Relaxed point defects in Zr5NbC6 (C2/m)

Each is one defect in a periodic cell, named by the atoms that it adds and removes. Nearby atoms may have rearranged, and its site needn't be the most stable one. Unless it was free, the lattice is the bulk crystal's, which may come from another functional.

One interstitial Br atom (BrC36Nb6Zr30), relaxed in r2SCAN with the lattice free:
73
Lattice="8.6393 5.0213 0.045 8.6231 -4.9933 -0.0073 9.5725 -0.0414 -10.8814" pbc="T T T"
Zr 12.521 -1.673 -10.86
Zr 9.657 -0.011 -10.87
Zr 15.385 -0.003 -10.865
Zr 15.359 -3.276 -10.787
Zr 18.272 -1.638 -10.849
Zr 21.148 0 -10.837
Zr 12.537 1.661 -10.846
Zr 18.256 1.655 -10.827
Zr 15.393 3.316 -10.788
C 19.241 -3.371 -9.49
C 22.111 -1.664 -9.489
C 16.359 -1.631 -9.494
C 13.438 -0.004 -9.497
C 19.165 0.009 -9.464
C 16.365 1.638 -9.474
C 22.104 1.665 -9.455
C 24.946 0.009 -9.449
C 19.248 3.372 -9.45
Zr 17.321 -3.368 -8.199
Zr 14.39 -1.665 -8.187
Zr 20.184 -1.693 -8.175
Nb 23.065 -0.005 -8.153
Zr 14.41 1.659 -8.164
Zr 20.174 1.682 -8.172
Zr 17.324 3.359 -8.152
Nb 11.538 -0.019 -8.147
Nb 17.305 0.013 -8.149
C 15.362 -3.42 -6.895
C 12.468 -1.639 -6.86
C 21.151 -0.068 -6.867
C 18.222 -1.65 -6.807
C 9.685 -0.014 -6.829
C 15.419 -0.006 -6.8
C 12.494 1.617 -6.804
C 18.234 1.637 -6.793
C 15.369 3.384 -6.817
Zr 16.286 -1.867 -5.651
Zr 13.401 -3.492 -5.586
Zr 16.272 1.857 -5.561
Zr 10.596 -1.674 -5.456
Zr 13.445 0.037 -5.467
Zr 19.384 -0.003 -5.548
Zr 7.725 -0.021 -5.445
Zr 10.595 1.661 -5.432
Zr 13.471 3.309 -5.402
C 14.254 -2.02 -4.412
C 11.541 -3.378 -4.075
C 8.712 -1.613 -4.055
C 5.762 -0.022 -4.068
C 11.539 0.01 -4.044
Br 17.247 0.015 -4.028
C 8.697 1.641 -4.04
C 14.459 1.712 -3.994
C 11.574 3.373 -4.022
C 14.693 -1.128 -3.613
Zr 6.765 -1.626 -2.712
Zr 12.531 -1.639 -2.71
Nb 3.899 -0.005 -2.715
Nb 9.653 0.028 -2.718
Zr 6.792 1.644 -2.674
Zr 12.515 1.718 -2.677
Zr 9.777 -3.145 -2.61
Zr 9.759 3.205 -2.556
Nb 15.23 0.26 -2.29
C 4.823 -1.576 -1.376
C 10.612 -1.581 -1.351
C 2.017 0.02 -1.384
C 7.766 0.048 -1.363
C 4.85 1.662 -1.387
C 7.753 -3.256 -1.322
C 10.608 1.651 -1.33
C 7.737 3.422 -1.302
C 13.484 0.1 -1.24
